Hexagonal K5AgTe3 from first principles

K5AgTe3 was modelled from Rb5NaSe3 (P-62m; itself a randomly generated crystal) by replacing Rb by K, then replacing Na by Ag, then replacing Se by Te.

How was it computed?
We optimised the atoms and lattice with plane-wave PBEsol in VASP, keeping the symmetry. We then ran the hybrid HSE06@PBE (GPAW) on the result. For comparison we relaxed it with the machine-learned potential SevenNet-l3i5 and r2SCAN (VASP).

Computing times, on virtual CPUs of a shared server
Method | k-points | One run
PBEsol (VASP) | 3×3×5 | not given
r2SCAN (VASP) | 3×3×5 | not given
HSE06@PBE (GPAW) | 2×2×3 | 83 s on 4 CPUs
SevenNet-l3i5 | n/a | under 1 s on 1 CPU
One run is the wall time to compute the 9-atom cell from scratch, at fixed geometry with those k-points, plus any analysis of its bands, orbitals and charges, which differs between methods.

A machine-learned potential finds that this structure, once disturbed, distorts and gains at least 68 meV per atom. Spin-orbit coupling is left out of the properties listed below, though the crystal holds Te.

What does the calculation predict?
Property | Method and value
Band gap (eV) | PBEsol gives 1.18, HSE06@PBE gives 1.89, r2SCAN gives 1.56
Formation energy (eV/atom) | PBEsol gives −0.757, SevenNet-l3i5 gives −0.840, r2SCAN gives −0.950
Volume per atom (Å³) | PBEsol gives 42.57, SevenNet-l3i5 gives 46.02, r2SCAN gives 43.93
Bulk modulus (GPa) | SevenNet-l3i5 gives 7
Harmonic-mean electron mass (m_e) | PBEsol gives 0.241
Highest TO phonon at Γ (cm⁻¹) | PBEsol gives 146, SevenNet-l3i5 gives 131

In PBEsol the gap is direct; the valence edge is mainly Te p.

What is known of its stability?
At 0 K, PBEsol finds almost no stiffness against one strain.

Where are the atoms?
Hexagonal, P-62m (No. 189), with a = 9.387 Å, c = 5.021 Å
Ag 1a (0, 0, 0)
Te 3f (0, 0.7081, 0)
K 3g (0, 0.2570, 1/2), 2c (1/3, 2/3, 0)